Relaxed structures from a DFT study of TiI4 adsorbed on α-cristobalite SiO2(101) with 2.4 OSiMe3 and 2.4 OH per nm²

They can include metastable forms and reference structures, such as a clean host or a free molecule. Learned potentials proposed many of the starting structures, and made any amorphous part.

A slab (C12H48I4O64Si36Ti), relaxed in r2SCAN+rVV10 with the first 40 atoms held:
165
Lattice="12.8567 0 0 -2.0524 12.6918 0 0 0 33" pbc="T T F"
H 7.08 2.814 5
H 3.353 5.987 5
H -0.375 9.16 5
H 8.755 12.333 5
H 1.73 0.184 5.474
H 10.859 3.357 5.474
H 7.132 6.53 5.474
H 3.405 9.703 5.474
O 5.86 1.102 6.332
O 2.133 4.275 6.332
O 11.262 7.448 6.332
O 7.535 10.621 6.332
Si 6.589 2.542 6.355
Si 2.862 5.715 6.355
Si -0.866 8.888 6.355
Si 8.264 12.061 6.355
Si 2.254 0.294 6.843
O 9.267 0.518 6.773
Si 11.383 3.467 6.843
O 5.539 3.691 6.773
Si 7.656 6.64 6.843
O 1.812 6.864 6.773
Si 3.929 9.813 6.843
O 10.941 10.037 6.773
O 0 2.816 6.898
O 9.129 5.989 6.898
O 5.402 9.162 6.898
O 1.675 12.335 6.898
Si 5.232 0.017 7.345
O 2.383 1.84 7.29
Si 1.505 3.19 7.345
O 11.512 5.013 7.29
Si 10.634 6.363 7.345
O 7.785 8.186 7.29
Si 6.907 9.536 7.345
O 4.058 11.358 7.29
O 7.806 2.577 7.414
O 4.078 5.75 7.414
O 0.351 8.923 7.414
O 9.48 12.096 7.414
Si 9.104 1.723 7.831
Si 5.377 4.892 7.848
Si 1.648 8.068 7.84
O 10.411 2.671 7.866
O 6.681 5.845 7.866
O 2.957 9.015 7.866
Si 10.778 11.234 7.856
O -0.774 12.189 7.866
O 5.277 0.63 8.837
O 1.533 3.801 8.848
O 10.685 7 8.829
O 6.929 10.149 8.85
O 8.878 1.119 9.303
O 5.187 4.297 9.336
O 1.421 7.488 9.325
O 10.583 10.646 9.349
O 9.574 5.08 10.195
Si 4.817 0.199 10.321
O 0.471 1.893 10.287
Si 1.108 3.377 10.348
Si 10.229 6.556 10.311
O 5.83 8.245 10.258
Si 6.484 9.721 10.345
O 2.085 11.425 10.254
O 11.084 0.572 10.662
Si 9.591 1.17 10.744
O 3.601 6.93 10.697
O 7.359 3.775 10.779
Si 5.849 4.339 10.811
Si 2.108 7.533 10.783
O -0.132 10.096 10.816
Si -1.639 10.674 10.84
O 3.716 1.248 10.858
O 0.001 4.398 10.937
O 9.121 7.588 10.867
O 5.383 10.745 10.944
O 6.081 0.246 11.321
Si 12.54 0.893 11.291
O 9.692 2.684 11.306
O 2.38 3.439 11.341
Si 8.875 4.076 11.258
O 11.491 6.589 11.313
Si 5.074 7.241 11.28
Si 1.369 10.431 11.319
O 5.898 5.855 11.385
O 2.195 9.039 11.375
O 7.739 9.752 11.358
O -1.567 12.189 11.417
O 8.702 0.268 11.728
Si 3.616 2.525 11.844
O 4.967 3.412 11.789
O 1.234 6.617 11.771
O 10.315 9.761 11.82
Si -0.112 5.727 11.858
Si 8.977 8.85 11.875
Si 5.296 12.086 11.851
O 12.449 1.514 12.787
O 8.972 4.684 12.757
O 5.03 7.851 12.784
O 1.414 11.056 12.816
H 12.092 2.4 12.9
H 4.603 8.704 12.917
H 8.468 5.477 12.962
H 1.111 11.96 12.953
O 3.381 1.981 13.338
O -0.311 5.322 13.4
O 8.722 8.303 13.358
O 5.133 11.742 13.413
H 7.657 2.214 13.57
H -0.127 8.427 13.649
H 5.986 1.779 13.926
H 6.614 6.05 13.924
H 11.034 8.03 13.947
H 9.909 0.569 14.096
H 3.823 4.956 14.182
H 6.384 9.844 14.192
C 7.003 1.759 14.319
H 0.964 3.602 14.444
C -0.821 7.976 14.367
Si 7.578 0.029 14.715
H 5.234 4.018 14.666
H 2.141 6.808 14.652
Si -0.263 6.255 14.788
C 7.23 6.27 14.799
Si 7.939 7.993 14.79
Si 3.204 2.641 14.861
C 4.189 4.221 14.904
H 7.98 5.486 14.925
C 9.424 0.093 14.951
H 0.852 1.968 15.097
C 6.595 9.243 15.076
H 7.82 11.8 15.083
H 7.04 2.398 15.206
C 1.396 2.911 15.169
H -0.798 8.601 15.265
I -1.754 11.711 15.261
C 1.475 6.428 15.432
H 5.664 8.755 15.374
H 10.502 5.217 15.605
H 6.561 6.203 15.662
H 9.665 0.686 15.838
H 1.898 5.505 15.821
H 4.154 4.688 15.892
H 6.89 9.92 15.879
H 3.387 0.446 15.993
H 4.942 1.284 15.985
C 11.514 5.34 15.997
H 3.622 11.766 15.972
C 3.869 1.422 16.092
H 9.94 7.361 16.138
H 1.235 3.317 16.171
H 11.922 4.34 16.163
H 1.472 7.164 16.243
C 9.166 8.124 16.177
H 9.656 9.099 16.168
C 4.665 11.995 16.197
H 5.146 11.069 16.514
H 11.452 5.841 16.965
H 4.683 12.687 17.042
H 3.679 1.778 17.107
H 8.643 8.027 17.133
Ti 10.923 11.558 17.785
I 8.484 11.318 18.49
I -0.579 9.546 18.566
I 1.019 0.996 18.845

A slab (C12H48I4O64Si36Ti), relaxed in r2SCAN+rVV10 with the first 40 atoms held:
165
Lattice="12.8567 0 0 -2.0524 12.6918 0 0 0 33" pbc="T T F"
H 7.08 2.814 5
H 3.353 5.987 5
H -0.375 9.16 5
H 8.755 12.333 5
H 1.73 0.184 5.474
H 10.859 3.357 5.474
H 7.132 6.53 5.474
H 3.405 9.703 5.474
O 5.86 1.102 6.332
O 2.133 4.275 6.332
O 11.262 7.448 6.332
O 7.535 10.621 6.332
Si 6.589 2.542 6.355
Si 2.862 5.715 6.355
Si -0.866 8.888 6.355
Si 8.264 12.061 6.355
Si 2.254 0.294 6.843
O 9.267 0.518 6.773
Si 11.383 3.467 6.843
O 5.539 3.691 6.773
Si 7.656 6.64 6.843
O 1.812 6.864 6.773
Si 3.929 9.813 6.843
O 10.941 10.037 6.773
O 0 2.816 6.898
O 9.129 5.989 6.898
O 5.402 9.162 6.898
O 1.675 12.335 6.898
Si 5.232 0.017 7.345
O 2.383 1.84 7.29
Si 1.505 3.19 7.345
O 11.512 5.013 7.29
Si 10.634 6.363 7.345
O 7.785 8.186 7.29
Si 6.907 9.536 7.345
O 4.058 11.358 7.29
O 7.806 2.577 7.414
O 4.078 5.75 7.414
O 0.351 8.923 7.414
O 9.48 12.096 7.414
Si 9.104 1.724 7.831
Si 5.377 4.892 7.848
Si 1.647 8.068 7.841
O 10.411 2.671 7.866
O 6.681 5.845 7.866
O 2.957 9.014 7.866
Si 10.777 11.234 7.856
O -0.774 12.189 7.866
O 5.277 0.63 8.836
O 1.539 3.801 8.846
O 10.687 6.997 8.83
O 6.922 10.149 8.851
O 8.875 1.123 9.302
O 5.188 4.296 9.337
O 1.413 7.489 9.326
O 10.581 10.645 9.348
O 9.563 5.083 10.196
Si 4.814 0.204 10.32
O 0.469 1.893 10.281
Si 1.104 3.378 10.344
Si 10.224 6.556 10.311
O 5.815 8.252 10.259
Si 6.476 9.725 10.347
O 2.083 11.428 10.257
O 11.082 0.577 10.657
Si 9.589 1.175 10.742
O 3.589 6.927 10.695
O 7.352 3.778 10.795
Si 5.842 4.343 10.815
Si 2.097 7.532 10.785
O -0.136 10.098 10.816
Si -1.643 10.675 10.84
O 3.713 1.256 10.851
O -0.005 4.404 10.916
O 9.116 7.592 10.86
O 5.38 10.75 10.956
O 6.078 0.253 11.319
Si 12.537 0.896 11.286
O 9.689 2.689 11.307
O 2.369 3.441 11.345
Si 8.87 4.08 11.264
O 11.48 6.586 11.32
Si 5.06 7.245 11.278
Si 1.365 10.433 11.321
O 5.889 5.862 11.383
O 2.189 9.04 11.375
O 7.733 9.751 11.357
O -1.572 12.19 11.415
O 8.702 0.273 11.726
Si 3.608 2.527 11.844
O 4.955 3.42 11.793
O 1.222 6.619 11.775
O 10.311 9.762 11.82
Si -0.119 5.721 11.854
Si 8.974 8.851 11.872
Si 5.293 12.097 11.854
O 12.446 1.517 12.781
O 8.974 4.689 12.763
O 5.007 7.857 12.782
O 1.408 11.057 12.818
H 12.091 2.404 12.895
H 4.554 8.695 12.913
H 8.465 5.478 12.971
H 1.113 11.964 12.954
O 3.371 1.971 13.333
O -0.315 5.283 13.386
O 8.721 8.298 13.354
O 5.13 11.774 13.42
H 7.591 2.254 13.524
H -0.165 8.361 13.712
H 6.569 6.08 13.843
H 5.94 1.794 13.935
H 10.986 7.97 13.958
H 9.888 0.758 14.086
H 6.339 9.819 14.127
H 3.727 4.949 14.191
C 6.968 1.798 14.298
H 0.914 3.533 14.447
C -0.88 7.902 14.403
Si 7.586 0.085 14.701
H 5.165 4.048 14.668
C 7.143 6.294 14.746
Si -0.341 6.17 14.802
H 2.059 6.748 14.802
Si 7.906 7.995 14.77
C 9.435 0.19 14.901
Si 3.172 2.618 14.859
C 4.115 4.222 14.91
H 7.868 5.494 14.918
H 7.864 11.903 14.929
C 6.615 9.299 15.044
H 0.834 1.887 15.07
H 7.019 2.451 15.174
C 1.357 2.84 15.163
I -1.77 11.635 15.236
H -0.877 8.509 15.313
H 10.388 5.109 15.482
C 1.363 6.333 15.536
H 5.705 8.868 15.467
H 6.429 6.25 15.574
H 6.989 10.044 15.748
H 9.679 0.703 15.836
H 4.07 4.684 15.899
C 11.384 5.207 15.922
H 1.778 5.401 15.911
H 3.414 0.416 15.965
H 4.941 1.305 15.992
H 3.686 11.783 16.015
C 3.862 1.406 16.085
H 11.782 4.197 16.051
H 9.846 7.257 16.15
H 1.179 3.224 16.17
C 9.11 8.057 16.183
H 9.646 9.007 16.197
C 4.724 12.057 16.214
H 1.313 7.04 16.37
H 5.246 11.162 16.55
H 11.285 5.657 16.912
H 6.782 0.083 17.038
H 3.646 1.74 17.103
H 8.561 7.973 17.125
Ti 10.885 11.511 17.76
I 8.439 11.297 18.445
I -0.641 9.497 18.578
I 0.986 0.95 18.813

A slab (C12H48I4O64Si36Ti), relaxed in r2SCAN+rVV10 with the first 40 atoms held:
165
Lattice="12.8567 0 0 -2.0524 12.6918 0 0 0 33" pbc="T T F"
H 7.08 2.814 5
H 3.353 5.987 5
H -0.375 9.16 5
H 8.755 12.333 5
H 1.73 0.184 5.474
H 10.859 3.357 5.474
H 7.132 6.53 5.474
H 3.405 9.703 5.474
O 5.86 1.102 6.332
O 2.133 4.275 6.332
O 11.262 7.448 6.332
O 7.535 10.621 6.332
Si 6.589 2.542 6.355
Si 2.862 5.715 6.355
Si -0.866 8.888 6.355
Si 8.264 12.061 6.355
Si 2.254 0.294 6.843
O 9.267 0.518 6.773
Si 11.383 3.467 6.843
O 5.539 3.691 6.773
Si 7.656 6.64 6.843
O 1.812 6.864 6.773
Si 3.929 9.813 6.843
O 10.941 10.037 6.773
O 0 2.816 6.898
O 9.129 5.989 6.898
O 5.402 9.162 6.898
O 1.675 12.335 6.898
Si 5.232 0.017 7.345
O 2.383 1.84 7.29
Si 1.505 3.19 7.345
O 11.512 5.013 7.29
Si 10.634 6.363 7.345
O 7.785 8.186 7.29
Si 6.907 9.536 7.345
O 4.058 11.358 7.29
O 7.806 2.577 7.414
O 4.078 5.75 7.414
O 0.351 8.923 7.414
O 9.48 12.096 7.414
Si 9.105 1.724 7.831
Si 5.377 4.892 7.847
Si 1.646 8.067 7.842
O 10.412 2.671 7.865
O 6.681 5.846 7.865
O 2.957 9.013 7.866
Si 10.777 11.234 7.855
O -0.773 12.188 7.865
O 5.288 0.623 8.839
O 1.559 3.802 8.843
O 10.685 7 8.83
O 6.906 10.143 8.857
O 8.884 1.128 9.306
O 5.184 4.301 9.336
O 1.409 7.489 9.328
O 10.579 10.642 9.346
O 9.591 5.066 10.184
O 2.123 11.392 10.247
Si 4.836 0.175 10.321
O 0.505 1.864 10.253
Si 1.132 3.352 10.334
Si 10.243 6.542 10.313
O 5.839 8.234 10.283
Si 6.489 9.713 10.362
O 11.1 0.588 10.652
Si 9.604 1.173 10.744
O 3.596 6.921 10.672
O 7.365 3.786 10.764
Si 5.85 4.334 10.808
Si 2.099 7.511 10.784
O -0.119 10.094 10.782
Si -1.628 10.666 10.83
O 3.724 1.213 10.857
O 0.011 4.365 10.903
O 9.137 7.561 10.895
O 5.396 10.72 11.011
O 6.097 0.23 11.323
Si 12.563 0.889 11.274
O 9.684 2.683 11.325
O 2.394 3.41 11.339
Si 8.877 4.08 11.254
O 11.51 6.559 11.309
Si 5.058 7.229 11.284
O 7.769 9.745 11.342
Si 1.376 10.415 11.308
O 5.881 5.844 11.403
O 2.183 9.012 11.396
O -1.562 12.177 11.412
O 8.726 0.251 11.717
Si 3.634 2.495 11.838
O 4.983 3.382 11.775
Si -0.101 5.678 11.844
O 1.243 6.575 11.772
O 10.344 9.74 11.813
Si 8.999 8.844 11.878
Si 5.313 12.089 11.88
O 8.96 4.714 12.745
O 12.49 1.533 12.76
O 4.968 7.842 12.787
O 1.405 11.056 12.798
H 12.173 2.436 12.857
H 8.446 5.506 12.928
H 4.47 8.658 12.897
H 1.086 11.955 12.927
O 3.413 1.951 13.332
H 7.781 2.29 13.41
O -0.311 5.207 13.364
O 8.736 8.331 13.373
O 5.167 11.831 13.464
H -0.119 8.26 13.737
H 6.58 6.153 13.897
H 11.017 7.878 13.873
H 6.177 1.895 14.022
H 3.629 4.96 14.084
H 8.027 11.907 14.144
H 10.126 0.97 14.187
H 6.187 9.711 14.157
C 7.241 1.88 14.266
C -0.88 7.807 14.381
H 0.889 3.406 14.505
H 5.112 4.145 14.584
C 9.698 0.091 14.674
Si 7.825 0.152 14.661
Si 3.208 2.624 14.844
C 4.056 4.282 14.828
Si -0.403 6.06 14.799
C 7.176 6.354 14.79
Si 7.938 8.054 14.802
H 7.909 5.556 14.925
H 0.942 1.712 14.965
H 2.012 6.545 14.971
H 7.411 2.56 15.106
C 6.658 9.366 15.075
C 1.381 2.69 15.164
H 10.251 5.073 15.346
H -0.94 8.419 15.283
C 1.258 6.113 15.632
H 6.485 6.288 15.636
H 7.12 10.228 15.558
H 10.084 0.056 15.697
H 5.871 8.995 15.738
H 3.829 0.452 15.842
H 3.998 4.781 15.798
C 11.229 5.112 15.83
H 11.583 4.083 15.941
H 1.608 5.137 15.957
I 2.327 9.723 16.014
C 4.019 1.502 16.081
H 5.098 1.648 16.12
I -1.326 11.608 16.149
H 1.158 2.958 16.199
H 9.888 7.364 16.2
C 9.138 8.152 16.218
H 9.654 9.114 16.239
H 4.012 12.308 16.332
C 5.101 12.308 16.31
H 1.19 6.754 16.515
H 5.444 11.316 16.6
H 11.11 5.531 16.832
H 7.497 0.323 17.072
H 3.62 1.686 17.082
H 8.579 8.058 17.154
Ti 0.445 10.431 17.551
I -0.593 8.383 18.657
I 1.352 11.964 19.37

A slab (C12H48I4O64Si36Ti), relaxed in r2SCAN+rVV10 with the first 40 atoms held:
165
Lattice="12.8567 0 0 -2.0524 12.6918 0 0 0 33" pbc="T T F"
H 7.08 2.814 5
H 3.353 5.987 5
H -0.375 9.16 5
H 8.755 12.333 5
H 1.73 0.184 5.474
H 10.859 3.357 5.474
H 7.132 6.53 5.474
H 3.405 9.703 5.474
O 5.86 1.102 6.332
O 2.133 4.275 6.332
O 11.262 7.448 6.332
O 7.535 10.621 6.332
Si 6.589 2.542 6.355
Si 2.862 5.715 6.355
Si -0.866 8.888 6.355
Si 8.264 12.061 6.355
Si 2.254 0.294 6.843
O 9.267 0.518 6.773
Si 11.383 3.467 6.843
O 5.539 3.691 6.773
Si 7.656 6.64 6.843
O 1.812 6.864 6.773
Si 3.929 9.813 6.843
O 10.941 10.037 6.773
O 0 2.816 6.898
O 9.129 5.989 6.898
O 5.402 9.162 6.898
O 1.675 12.335 6.898
Si 5.232 0.017 7.345
O 2.383 1.84 7.29
Si 1.505 3.19 7.345
O 11.512 5.013 7.29
Si 10.634 6.363 7.345
O 7.785 8.186 7.29
Si 6.907 9.536 7.345
O 4.058 11.358 7.29
O 7.806 2.577 7.414
O 4.078 5.75 7.414
O 0.351 8.923 7.414
O 9.48 12.096 7.414
Si 9.104 1.72 7.841
Si 5.376 4.892 7.846
Si 1.649 8.072 7.832
O 10.41 2.671 7.867
O 6.683 5.842 7.866
O 2.958 9.015 7.865
Si 10.777 11.235 7.854
O -0.774 12.19 7.865
O 5.286 0.637 8.834
O 10.683 6.981 8.837
O 6.977 10.153 8.838
O 1.489 3.792 8.863
O 8.891 1.125 9.323
O 5.168 4.3 9.332
O 1.415 7.492 9.312
O 10.581 10.639 9.343
O 5.91 8.195 10.206
O 2.091 11.403 10.194
Si 4.824 0.174 10.308
O 0.457 1.89 10.33
O 9.634 5.043 10.252
Si 10.262 6.533 10.329
Si 6.522 9.687 10.313
Si 1.109 3.368 10.383
O 3.641 6.956 10.617
O 11.072 0.573 10.723
O 7.368 3.784 10.707
Si 2.145 7.536 10.745
Si 9.566 1.142 10.787
Si 5.854 4.329 10.795
O -0.122 10.086 10.788
Si -1.629 10.664 10.827
O 5.379 10.695 10.848
O 3.724 1.209 10.871
O 9.143 7.551 10.895
O 0.026 4.362 11.075
Si 5.106 7.238 11.237
O 6.082 0.189 11.316
Si 12.542 0.875 11.33
O 2.42 3.417 11.326
Si 8.854 4.059 11.278
O 11.539 6.588 11.311
O 7.756 9.735 11.348
Si 1.382 10.427 11.281
O 9.628 2.646 11.391
O 5.888 5.834 11.396
O 2.207 9.036 11.356
O -1.556 12.174 11.407
O 8.682 0.197 11.744
O 1.304 6.586 11.723
Si 3.648 2.5 11.843
O 5.008 3.37 11.774
O 10.332 9.745 11.805
Si 5.284 11.992 11.811
Si -0.066 5.754 11.904
Si 8.997 8.838 11.873
O 5.029 7.892 12.717
O 12.488 1.455 12.845
O 8.851 4.678 12.779
H 4.647 8.77 12.821
O 1.44 11.087 12.762
H 8.52 5.572 12.902
H 1.099 11.98 12.88
H 12.123 2.334 12.984
H 0.047 8.633 13.133
O 3.426 1.974 13.344
O 5.087 11.494 13.326
O 8.73 8.302 13.355
O -0.234 5.556 13.499
H 7.778 1.876 13.844
H 2.603 6.865 13.95
H 11.358 8.341 13.909
H 6.079 1.496 14.13
C -0.421 8.347 14.076
H 4.24 4.832 14.292
H 9.925 0.048 14.39
H 1.173 3.824 14.411
C 7.087 1.385 14.536
Si 0.207 6.698 14.657
H 6.234 9.373 14.703
H 5.498 3.723 14.834
H -0.194 9.136 14.797
H 7.603 11.045 14.78
Si 5.467 12.276 14.751
Si 3.294 2.608 14.88
C 2.054 6.757 14.885
H 0.891 2.201 15.037
C 4.471 4.048 15.016
H 9.601 5.977 15.014
Si 8.389 8.147 14.969
C 7.297 12.062 15.025
C 1.521 3.087 15.138
H 7.856 5.723 15.087
H 5.973 7.682 15.08
C 6.604 8.544 15.304
H 2.421 5.867 15.396
C 8.671 6.367 15.43
H 9.736 10.195 15.396
H 7.136 1.926 15.485
H 2.302 7.619 15.513
I 10.451 3.016 15.639
H 3.386 11.439 15.756
H 3.172 0.344 15.855
C 9.54 9.261 15.928
H 4.431 4.496 16.013
H 4.787 1.022 16.093
C 3.724 1.26 16.086
H 1.364 3.498 16.14
H 10.501 8.779 16.113
C 4.433 11.466 16.067
H 7.582 12.247 16.062
H 4.753 10.44 16.246
C -0.52 6.234 16.303
H 11.248 6.226 16.331
H 6.476 8.801 16.359
H 8.725 6.262 16.517
H -0.17 5.25 16.62
H 9.103 9.519 16.896
H -0.172 6.958 17.045
H 4.492 12.008 17.014
H 3.441 1.562 17.098
I 12.736 0.064 17.448
Ti 11.056 1.93 17.843
I 8.938 1.012 18.935
I 12.095 3.676 19.378

A slab (C12H48I4O64Si36Ti), relaxed in r2SCAN+rVV10 with the first 40 atoms held:
165
Lattice="12.8567 0 0 -2.0524 12.6918 0 0 0 33" pbc="T T F"
H 7.08 2.814 5
H 3.353 5.987 5
H -0.375 9.16 5
H 8.755 12.333 5
H 1.73 0.184 5.474
H 10.859 3.357 5.474
H 7.132 6.53 5.474
H 3.405 9.703 5.474
O 5.86 1.102 6.332
O 2.133 4.275 6.332
O 11.262 7.448 6.332
O 7.535 10.621 6.332
Si 6.589 2.542 6.355
Si 2.862 5.715 6.355
Si -0.866 8.888 6.355
Si 8.264 12.061 6.355
Si 2.254 0.294 6.843
O 9.267 0.518 6.773
Si 11.383 3.467 6.843
O 5.539 3.691 6.773
Si 7.656 6.64 6.843
O 1.812 6.864 6.773
Si 3.929 9.813 6.843
O 10.941 10.037 6.773
O 0 2.816 6.898
O 9.129 5.989 6.898
O 5.402 9.162 6.898
O 1.675 12.335 6.898
Si 5.232 0.017 7.345
O 2.383 1.84 7.29
Si 1.505 3.19 7.345
O 11.512 5.013 7.29
Si 10.634 6.363 7.345
O 7.785 8.186 7.29
Si 6.907 9.536 7.345
O 4.058 11.358 7.29
O 7.806 2.577 7.414
O 4.078 5.75 7.414
O 0.351 8.923 7.414
O 9.48 12.096 7.414
Si 9.108 1.722 7.838
Si 5.376 4.894 7.834
Si 1.648 8.068 7.829
O 10.412 2.673 7.864
O 6.683 5.843 7.863
O 2.955 9.016 7.864
Si 10.776 11.235 7.851
O -0.776 12.192 7.867
O 10.687 6.986 8.835
O 6.979 10.159 8.841
O 5.247 0.632 8.851
O 1.486 3.759 8.881
O 8.939 1.11 9.315
O 5.166 4.28 9.304
O 1.429 7.437 9.289
O 10.574 10.636 9.337
O 6.003 8.116 10.125
O 9.841 4.931 10.232
O 2.114 11.361 10.166
Si 4.855 0.121 10.34
Si 10.381 6.452 10.327
Si 6.595 9.606 10.311
O 0.605 1.826 10.429
Si 1.23 3.325 10.424
O 7.482 3.808 10.495
O 3.728 6.902 10.494
O 11.144 0.601 10.737
Si 5.959 4.286 10.707
Si 2.234 7.469 10.683
O -0.087 10.023 10.696
Si 9.605 1.107 10.781
Si -1.599 10.576 10.801
O 9.223 7.362 10.992
O 5.46 10.544 10.973
O 3.8 1.107 11.068
Si 8.917 4.026 11.211
O 0.158 4.272 11.202
O 11.713 6.549 11.224
Si 5.178 7.173 11.152
Si 1.416 10.338 11.212
O 6.16 0.073 11.281
Si 12.622 0.801 11.346
O 2.601 3.396 11.272
O 5.959 5.775 11.346
O 2.29 8.979 11.257
O 7.865 9.591 11.3
O 9.617 2.588 11.426
O -1.546 12.071 11.448
O 8.74 0.097 11.675
O 5.216 3.254 11.686
O 1.461 6.508 11.703
O 10.417 9.593 11.756
Si 5.348 11.904 11.847
Si 3.801 2.5 11.895
Si 0.065 5.733 11.92
Si 9.076 8.701 11.898
O 5.075 7.841 12.623
O 8.778 4.698 12.676
H 8.481 5.612 12.727
H 4.745 8.742 12.709
O 1.456 10.915 12.716
O 12.57 1.428 12.89
H 12.3 2.363 12.92
H 0.841 11.603 12.999
H -0.215 8.724 13.14
O 8.806 8.239 13.404
O 5.156 11.497 13.39
O 3.618 2.268 13.476
O -0.145 5.663 13.511
H 4.466 5.305 13.592
H 6.666 1.894 13.696
H 8.352 1.47 13.996
H 2.316 7.967 14.015
H 11.175 8.332 14.027
I 8.558 11.639 13.964
C -0.601 8.417 14.114
H 5.829 4.353 14.171
C 7.346 1.435 14.421
C 4.824 4.699 14.426
H 4.439 0.059 14.459
H 1.4 4.123 14.462
H 2.668 6.317 14.515
Si 0.216 6.845 14.655
C 2.051 7.186 14.732
Si 3.721 3.252 14.827
H 5.938 7.777 14.831
H -0.38 9.227 14.815
H 6.391 9.478 14.807
Si 4.804 12.362 14.784
H 7.719 5.574 14.895
H 2.734 11.075 14.891
I 10.915 3.09 15.041
H 9.467 5.752 15.03
Si 8.381 7.985 14.998
Ti 12 0.723 15.077
C 2.997 12.115 15.099
I -0.493 12.491 15.173
H 7.362 2.064 15.313
C 2.003 3.768 15.298
H 4.905 5.357 15.296
C 6.62 8.512 15.259
C 8.512 6.165 15.356
H 2.322 7.548 15.728
H 1.479 2.931 15.763
H 9.981 9.782 15.753
H 2.055 4.568 16.04
H 2.748 12.329 16.138
H 5.419 2.003 16.196
C 9.553 8.866 16.157
H 6.744 11.591 16.235
C 4.413 2.393 16.323
H 11.347 6.114 16.287
C -0.431 6.272 16.302
H 6.42 8.587 16.331
C 5.662 11.692 16.294
H 8.44 6.017 16.438
H 10.38 8.214 16.442
H 0.03 5.341 16.633
H 5.238 10.725 16.573
H 3.765 1.589 16.673
H 4.45 3.149 17.115
H -0.218 7.039 17.052
H 9.015 9.133 17.071
H 5.443 12.388 17.11
I 11.438 0.26 17.563

A slab (C12H48O64Si36), relaxed in r2SCAN+rVV10 with the first 40 atoms held:
160
Lattice="12.8567 0 0 -2.0524 12.6918 0 0 0 29" pbc="T T F"
H 7.08 2.814 5
H 3.353 5.987 5
H -0.375 9.16 5
H 8.755 12.333 5
H 1.73 0.184 5.474
H 10.859 3.357 5.474
H 7.132 6.53 5.474
H 3.405 9.703 5.474
O 5.86 1.102 6.332
O 2.133 4.275 6.332
O 11.262 7.448 6.332
O 7.535 10.621 6.332
Si 6.589 2.542 6.355
Si 2.862 5.715 6.355
Si -0.866 8.888 6.355
Si 8.264 12.061 6.355
Si 2.254 0.294 6.843
O 9.267 0.518 6.773
Si 11.383 3.467 6.843
O 5.539 3.691 6.773
Si 7.656 6.64 6.843
O 1.812 6.864 6.773
Si 3.929 9.813 6.843
O 10.941 10.037 6.773
O 0 2.816 6.898
O 9.129 5.989 6.898
O 5.402 9.162 6.898
O 1.675 12.335 6.898
Si 5.232 0.017 7.345
O 2.383 1.84 7.29
Si 1.505 3.19 7.345
O 11.512 5.013 7.29
Si 10.634 6.363 7.345
O 7.785 8.186 7.29
Si 6.907 9.536 7.345
O 4.058 11.358 7.29
O 7.806 2.577 7.414
O 4.078 5.75 7.414
O 0.351 8.923 7.414
O 9.48 12.096 7.414
Si 9.104 1.722 7.835
Si 5.377 4.891 7.847
Si 1.649 8.069 7.839
O 10.41 2.671 7.866
O 6.681 5.845 7.866
O 2.957 9.016 7.865
Si 10.778 11.235 7.854
O -0.774 12.19 7.865
O 5.282 0.634 8.836
O 10.677 7.001 8.828
O 6.938 10.15 8.846
O 1.518 3.802 8.85
O 8.882 1.122 9.31
O 5.18 4.295 9.334
O 1.43 7.486 9.323
O 10.587 10.64 9.344
O 9.609 5.069 10.219
O 2.119 11.406 10.234
Si 4.839 0.185 10.321
O 0.485 1.889 10.3
Si 10.249 6.551 10.316
O 5.879 8.224 10.26
Si 6.51 9.71 10.341
Si 1.121 3.372 10.359
O 11.094 0.575 10.656
O 7.374 3.767 10.731
O 3.634 6.937 10.668
Si 9.597 1.162 10.752
Si 5.862 4.323 10.799
Si 2.138 7.527 10.771
O -0.11 10.096 10.788
Si -1.619 10.67 10.827
O 3.732 1.215 10.883
O 9.139 7.568 10.896
O 5.399 10.722 10.939
O 0.022 4.378 10.993
O 6.109 0.229 11.313
Si 12.549 0.883 11.294
O 9.685 2.672 11.331
O 2.416 3.43 11.322
Si 8.873 4.067 11.259
O 11.534 6.599 11.287
Si 5.104 7.226 11.273
O 7.772 9.757 11.343
Si 1.39 10.424 11.301
O 5.912 5.833 11.389
O 2.21 9.03 11.372
O -1.551 12.182 11.404
O 8.723 0.243 11.737
Si 3.639 2.511 11.846
O 5 3.381 11.781
O 1.282 6.595 11.758
O 10.346 9.75 11.809
Si 5.316 12.061 11.848
Si -0.084 5.739 11.866
Si 9.002 8.854 11.875
O 12.45 1.485 12.796
O 8.911 4.675 12.761
O 5.046 7.833 12.777
O 1.431 11.062 12.792
H 12.071 2.362 12.911
H 8.465 5.511 12.926
H 4.666 8.708 12.903
H 1.079 11.949 12.92
O 3.392 1.996 13.348
O -0.305 5.419 13.427
O 8.734 8.334 13.365
H 0.022 8.506 13.415
O 5.142 11.685 13.401
H 7.657 2.13 13.635
H 11.193 8.225 13.845
H 5.971 1.721 13.955
H 3.894 4.96 14.171
C -0.641 8.16 14.212
H 9.89 0.342 14.286
H 6.407 9.873 14.34
C 6.981 1.678 14.366
H 0.942 3.639 14.395
H 6.894 6.043 14.437
H 2.281 6.831 14.491
H 5.261 3.977 14.696
Si -0.15 6.446 14.74
Si 5.448 12.622 14.753
Si 3.187 2.672 14.859
C 4.219 4.223 14.911
Si 8.111 8.141 14.888
H 0.839 2.004 15.049
H -0.534 8.867 15.039
C 1.372 2.954 15.127
H 8.507 5.65 15.07
C 7.674 6.349 15.142
H 5.681 8.486 15.145
C 6.557 9.135 15.127
C 7.273 12.64 15.135
H 7.014 2.306 15.261
C 1.619 6.538 15.309
H 7.675 11.657 15.379
H 1.984 5.6 15.723
H 10.585 5.68 15.761
H 3.402 11.764 15.819
H 4.183 4.705 15.891
H 9.685 9.749 15.907
H 3.313 0.467 15.97
H 9.516 0.607 15.987
H 4.848 1.325 16.129
C 3.767 1.448 16.13
H 1.191 3.363 16.124
C 11.631 5.712 16.067
H 7.243 6.24 16.142
H 1.702 7.302 16.087
H 10.277 8.103 16.13
C 9.381 8.72 16.119
H 6.607 9.666 16.079
C 4.445 11.863 16.122
H 11.946 4.686 16.271
H 4.813 10.867 16.367
H 11.695 6.275 17.001
H 4.476 12.467 17.032
H 3.471 1.786 17.127
H 8.948 8.702 17.123
